Relaxed structures: P42/mnm MgH2(110) on Cmc21 Si2N2O(110)

4 cells of MgH2(110) on 3 of Si2N2O(110), with [1-11] along [1-12]; the film is strained by +4.7% and −4.0% in the plane and +0.6% along its normal. The learned potential PET-MAD placed the film on the substrate, for up to three pairs of terminations. DFT then relaxed up to 6 Å on each side of the interface, with the rest of the substrate held and the rest of the film rigid, and the same atoms of each slab alone.

The interface (96 H, 48 Mg, 48 N, 24 O and 48 Si atoms), relaxed in r2SCAN+rVV10:
264
Lattice="4.8488 5.2174 0 -9.6977 5.2174 0 0 0 50.4" pbc="T T F"
N -4.121 2.259 6.836
N 0.728 2.259 6.836
N -4.121 7.476 6.836
Si -2.618 2.621 7.252
Si 2.231 2.621 7.252
Si -2.618 7.838 7.252
O -6.883 4.103 7.363
O -2.034 4.103 7.363
O 2.815 4.103 7.363
N -1.668 1.462 7.995
N -6.517 6.679 7.995
N -1.668 6.679 7.995
Si 0.028 1.683 8.236
Si -4.821 6.901 8.236
Si 0.028 6.901 8.236
Si -7.272 5.224 8.515
Si -2.423 5.224 8.515
Si 2.426 5.224 8.515
N -8.953 5.407 8.804
N -4.104 5.407 8.804
N 0.745 5.407 8.804
O -4.628 2.77 9.47
O 0.22 2.77 9.47
O -4.628 7.987 9.47
Si -4.852 4.314 9.921
Si -0.003 4.314 9.921
Si -4.852 9.531 9.921
N -6.53 4.71 9.98
N -1.681 4.71 9.98
N 3.168 4.71 9.98
N -4.102 4.506 11.46
N 0.747 4.506 11.46
Si -7.277 4.879 11.523
Si -2.429 4.879 11.523
Si 2.42 4.879 11.523
N -4.102 9.723 11.46
O -2.17 1.174 12.054
O -7.019 6.391 12.054
O -2.17 6.391 12.054
N -6.524 3.775 12.614
N -1.675 3.775 12.614
N 3.174 3.775 12.614
Si -4.85 4.005 12.93
Si -0.001 4.005 12.93
Si -4.85 9.223 12.93
Si -2.425 2.328 13.168
Si -7.274 7.545 13.168
Si -2.425 7.545 13.168
N -4.1 2.558 13.484
N 0.749 2.559 13.484
N -4.1 7.776 13.484
O -9.443 5.16 14.045
O -4.594 5.16 14.045
O 0.255 5.16 14.045
Si -0.001 1.455 14.58
N -1.675 1.841 14.645
Si -4.85 6.672 14.58
Si -0.001 6.672 14.58
N -6.524 7.058 14.645
N -1.675 7.058 14.645
N 0.749 1.605 16.122
N -4.1 6.823 16.122
N 0.749 6.823 16.122
Si -2.425 1.991 16.187
Si -7.274 7.208 16.187
Si -2.425 7.208 16.187
O -2.17 3.503 16.722
O 2.679 3.503 16.722
O -2.17 8.721 16.722
N -6.524 6.105 17.283
N -1.675 6.105 17.283
N 3.174 6.105 17.283
Si -0.001 1.118 17.599
Si -4.85 6.335 17.599
Si -0.001 6.335 17.599
Si -7.274 4.658 17.837
Si -2.425 4.658 17.837
Si 2.423 4.658 17.837
N -8.948 4.888 18.153
N -4.1 4.888 18.153
N 0.749 4.888 18.153
O 0.255 2.272 18.713
O -4.594 7.489 18.713
O 0.255 7.489 18.713
Si -4.856 3.787 19.236
Si -0.006 3.784 19.243
Si -4.856 8.996 19.24
N 3.163 4.133 19.32
N -6.534 4.166 19.313
N -1.673 4.196 19.333
N 0.753 3.915 20.788
N -4.101 3.987 20.758
Si -7.31 4.357 20.843
N -4.135 9.141 20.787
Si 2.423 4.325 20.861
Si -2.431 4.377 20.881
O -7.164 5.933 21.26
O 2.688 5.862 21.312
O -2.174 5.87 21.465
N -1.679 3.245 21.987
N -1.7 8.507 21.967
N -6.585 8.502 22.12
Si -4.852 3.47 22.213
Si -0.012 3.449 22.25
Si -4.848 8.678 22.285
Si -2.417 1.756 22.492
Si -7.313 6.92 22.555
Si -2.407 7.034 22.612
N 0.748 7.222 22.669
N 0.723 2.06 22.935
N -4.119 7.244 22.853
O -4.468 4.6 23.313
O -4.475 9.868 23.337
O 0.384 4.633 23.352
Si -4.951 6.064 23.79
Si -0.033 6.214 23.793
Si -0.1 0.886 23.904
N -6.602 6.259 23.925
N -1.78 1.094 23.956
N -1.614 6.641 24.058
Mg 2.224 4.368 24.369
H 0.726 6.136 25.056
H -4.386 6.181 25.19
H 0.46 0.898 25.305
H -3.651 3.277 25.285
H -6.091 8.892 25.288
Mg -7.354 5.323 25.706
Mg -2.494 2.07 25.923
H -3.439 8.538 25.929
H -1.006 3.102 26.026
H 1.146 4.173 26.008
H -5.954 4.139 26.108
Mg -1.831 7.408 26.078
Mg -5.143 7.786 26.434
Mg -4.089 4.562 26.522
Mg -0.765 4.799 26.537
H -2.502 5.566 26.489
H -7.028 6.934 26.612
H -0.299 6.584 26.74
H 2.489 6.06 27.338
Mg 1.965 3.302 27.385
H -4.74 6.225 27.507
H -3.462 3.392 27.75
H -5.924 8.842 27.753
H -7.93 4.9 28.172
H -1.98 7.499 28.196
H 0.604 2.341 28.282
H -0.631 4.73 28.371
H 1.881 4.257 29.253
Mg 2.375 6.162 29.269
Mg -1.249 6.198 29.444
H -6.639 7.032 29.448
Mg -2.425 8.812 29.448
H -5.447 4.361 29.482
H 4.194 5.476 29.548
Mg -8.474 6.169 29.477
Mg -4.836 6.176 29.483
H 0.598 6.886 29.527
H -1.912 2.708 29.61
Mg -3.681 3.524 29.562
Mg -0.198 3.466 29.641
H -3.076 5.375 29.555
H -4.229 7.987 29.59
Mg -5.883 8.86 29.637
H 0.585 2.255 30.771
H -7.901 4.864 30.771
H -0.627 4.864 30.771
H -1.84 7.472 30.771
H -3.66 3.558 31.459
H -4.873 6.167 31.459
H 2.401 6.167 31.459
H -6.085 8.776 31.459
H 0.009 0.425 32.711
Mg -3.054 2.256 32.706
Mg 0.583 2.253 32.705
H -1.204 3.034 32.711
H -6.114 4.084 32.699
H 1.159 4.084 32.699
Mg -7.903 4.862 32.705
Mg -4.266 4.865 32.706
Mg -0.63 4.862 32.705
Mg 3.007 4.865 32.706
H -2.416 5.642 32.711
H -7.326 6.693 32.699
H -0.053 6.693 32.699
Mg -5.478 7.473 32.706
Mg -1.842 7.471 32.705
H -3.628 8.251 32.711
H -3.658 3.559 33.95
H -4.87 6.168 33.95
H 2.403 6.168 33.95
H -6.082 8.777 33.95
H 0.582 2.254 34.638
H -7.903 4.863 34.638
H -0.63 4.863 34.638
H -1.842 7.471 34.638
H -1.872 2.78 35.878
Mg -3.66 3.558 35.884
Mg -0.023 3.56 35.885
H -5.446 4.338 35.891
H 1.827 4.338 35.891
H -3.084 5.389 35.878
H 4.19 5.389 35.878
Mg -8.509 6.169 35.885
Mg -4.872 6.166 35.884
Mg -1.236 6.169 35.885
Mg 2.401 6.166 35.884
H -6.659 6.947 35.891
H 0.615 6.947 35.891
H -4.296 7.997 35.878
Mg -6.085 8.775 35.884
Mg -2.448 8.778 35.885
H 0.585 2.255 37.129
H -7.901 4.864 37.129
H -0.627 4.864 37.129
H -1.84 7.472 37.129
H -3.66 3.558 37.817
H -4.873 6.167 37.817
H 2.401 6.167 37.817
H -6.085 8.776 37.817
Mg -3.058 2.253 39.02
Mg -4.27 4.861 39.02
Mg 3.003 4.861 39.02
Mg -5.482 7.47 39.02
H -0.005 0.41 39.052
Mg 0.579 2.249 39.121
H -1.218 3.018 39.052
H -6.109 4.088 39.052
H 1.164 4.088 39.052
Mg -7.906 4.857 39.121
Mg -0.633 4.857 39.121
H -2.43 5.627 39.052
H -7.321 6.697 39.052
H -0.048 6.697 39.052
Mg -1.845 7.466 39.121
H -3.642 8.236 39.052
H -3.661 3.557 40.269
H -4.873 6.165 40.269
H 2.4 6.166 40.269
H -6.086 8.774 40.269
H 0.581 2.247 41.048
H -7.904 4.856 41.048
H -0.631 4.856 41.048
H -1.843 7.465 41.048
Mg -3.667 3.557 42.121
Mg -4.879 6.165 42.121
Mg 2.395 6.165 42.121
Mg -6.091 8.774 42.121
H -1.936 2.755 42.362
H -5.397 4.359 42.352
H 1.876 4.359 42.352
H -3.148 5.364 42.362
H 4.125 5.364 42.362
H -6.61 6.968 42.352
H 0.664 6.968 42.352
H -4.361 7.972 42.362
Mg -0.027 3.554 42.456
Mg -8.512 6.162 42.456
Mg -1.239 6.162 42.456
Mg -2.451 8.771 42.456
H 0.573 2.247 43.579
H -7.912 4.855 43.579
H -0.639 4.855 43.579
H -1.851 7.464 43.579

The strained slab of P42/mnm MgH2(110) alone (96 H and 48 Mg atoms), relaxed in r2SCAN+rVV10:
144
Lattice="4.8488 5.2174 0 -9.6977 5.2174 0 0 0 32" pbc="T T F"
H -3.791 3.476 6.713
H -5.003 6.085 6.713
H 2.269 6.084 6.713
H -6.215 8.694 6.713
Mg -3.186 2.171 7.845
Mg -4.399 4.779 7.845
Mg 2.875 4.78 7.845
Mg -5.61 7.389 7.845
H -0.072 0.366 7.922
H -1.284 2.974 7.921
H -6.302 3.975 7.914
H 0.972 3.976 7.917
H -2.497 5.582 7.922
H -7.513 6.585 7.916
H -0.241 6.585 7.916
H -3.709 8.192 7.924
Mg 0.45 2.171 8.162
Mg -8.035 4.78 8.162
Mg -0.762 4.78 8.162
Mg -1.975 7.388 8.162
H -3.791 3.476 9.242
H -5.004 6.084 9.242
H 2.271 6.085 9.242
H -6.215 8.693 9.242
H 0.454 2.173 10.016
H -8.031 4.782 10.016
H -0.758 4.782 10.016
H -1.97 7.391 10.016
H -1.988 2.707 11.232
Mg -3.789 3.477 11.173
H -5.588 4.249 11.233
H 1.686 4.249 11.233
H -3.201 5.315 11.232
H 4.073 5.315 11.232
Mg -5.001 6.086 11.174
Mg 2.273 6.086 11.173
H -6.8 6.858 11.233
H 0.474 6.858 11.233
H -4.413 7.923 11.232
Mg -6.213 8.695 11.174
Mg -0.151 3.478 11.277
Mg -8.637 6.087 11.277
Mg -1.363 6.087 11.277
Mg -2.576 8.695 11.277
H 0.458 2.175 12.478
H -8.027 4.784 12.478
H -0.754 4.784 12.478
H -1.966 7.393 12.478
H -3.787 3.479 13.166
H -4.999 6.087 13.166
H 2.274 6.087 13.166
H -6.212 8.696 13.166
H -0.118 0.345 14.418
Mg -3.181 2.176 14.413
Mg 0.456 2.174 14.412
H -1.33 2.954 14.418
H -6.241 4.005 14.406
H 1.032 4.005 14.406
Mg -8.03 4.783 14.412
Mg -4.393 4.785 14.413
Mg -0.756 4.783 14.412
Mg 2.88 4.785 14.413
H -2.543 5.563 14.418
H -7.453 6.613 14.406
H -0.18 6.613 14.406
Mg -5.605 7.394 14.413
Mg -1.969 7.391 14.412
H -3.755 8.171 14.418
H -3.785 3.48 15.657
H -4.997 6.088 15.657
H 2.276 6.088 15.657
H -6.209 8.697 15.657
H 0.456 2.174 16.345
H -8.03 4.783 16.345
H -0.757 4.783 16.345
H -1.969 7.392 16.345
H -1.998 2.7 17.585
Mg -3.787 3.478 17.591
Mg -0.15 3.481 17.592
H -5.573 4.258 17.598
H 1.7 4.258 17.598
H -3.21 5.309 17.585
H 4.063 5.309 17.585
Mg -8.636 6.09 17.592
Mg -4.999 6.087 17.591
Mg -1.362 6.09 17.592
Mg 2.274 6.087 17.591
H -6.785 6.867 17.598
H 0.488 6.867 17.598
H -4.423 7.918 17.585
Mg -6.211 8.696 17.591
Mg -2.575 8.698 17.592
H 0.458 2.175 18.837
H -8.027 4.784 18.837
H -0.754 4.784 18.837
H -1.966 7.393 18.837
H -3.787 3.479 19.524
H -4.999 6.087 19.524
H 2.274 6.087 19.524
H -6.212 8.696 19.524
Mg -3.185 2.173 20.727
Mg -4.397 4.782 20.727
Mg 2.876 4.782 20.727
Mg -5.609 7.391 20.727
H -0.132 0.33 20.759
Mg 0.452 2.169 20.828
H -1.344 2.939 20.759
H -6.236 4.009 20.759
H 1.037 4.009 20.759
Mg -8.033 4.778 20.828
Mg -0.76 4.778 20.828
H -2.557 5.548 20.759
H -7.448 6.617 20.759
H -0.175 6.617 20.759
Mg -1.972 7.386 20.828
H -3.769 8.156 20.759
H -3.788 3.477 21.977
H -5 6.086 21.977
H 2.273 6.086 21.977
H -6.212 8.695 21.977
H 0.454 2.168 22.756
H -8.031 4.776 22.756
H -0.758 4.776 22.756
H -1.97 7.385 22.756
Mg -3.793 3.477 23.828
Mg -5.006 6.086 23.828
Mg 2.268 6.086 23.828
Mg -6.218 8.695 23.828
H -2.063 2.675 24.07
H -5.524 4.28 24.06
H 1.749 4.28 24.06
H -3.275 5.284 24.07
H 3.998 5.284 24.07
H -6.736 6.888 24.06
H 0.537 6.888 24.06
H -4.487 7.893 24.07
Mg -0.153 3.474 24.163
Mg -8.639 6.083 24.163
Mg -1.366 6.083 24.163
Mg -2.578 8.691 24.163
H 0.447 2.167 25.286
H -8.039 4.776 25.286
H -0.766 4.776 25.286
H -1.978 7.385 25.286
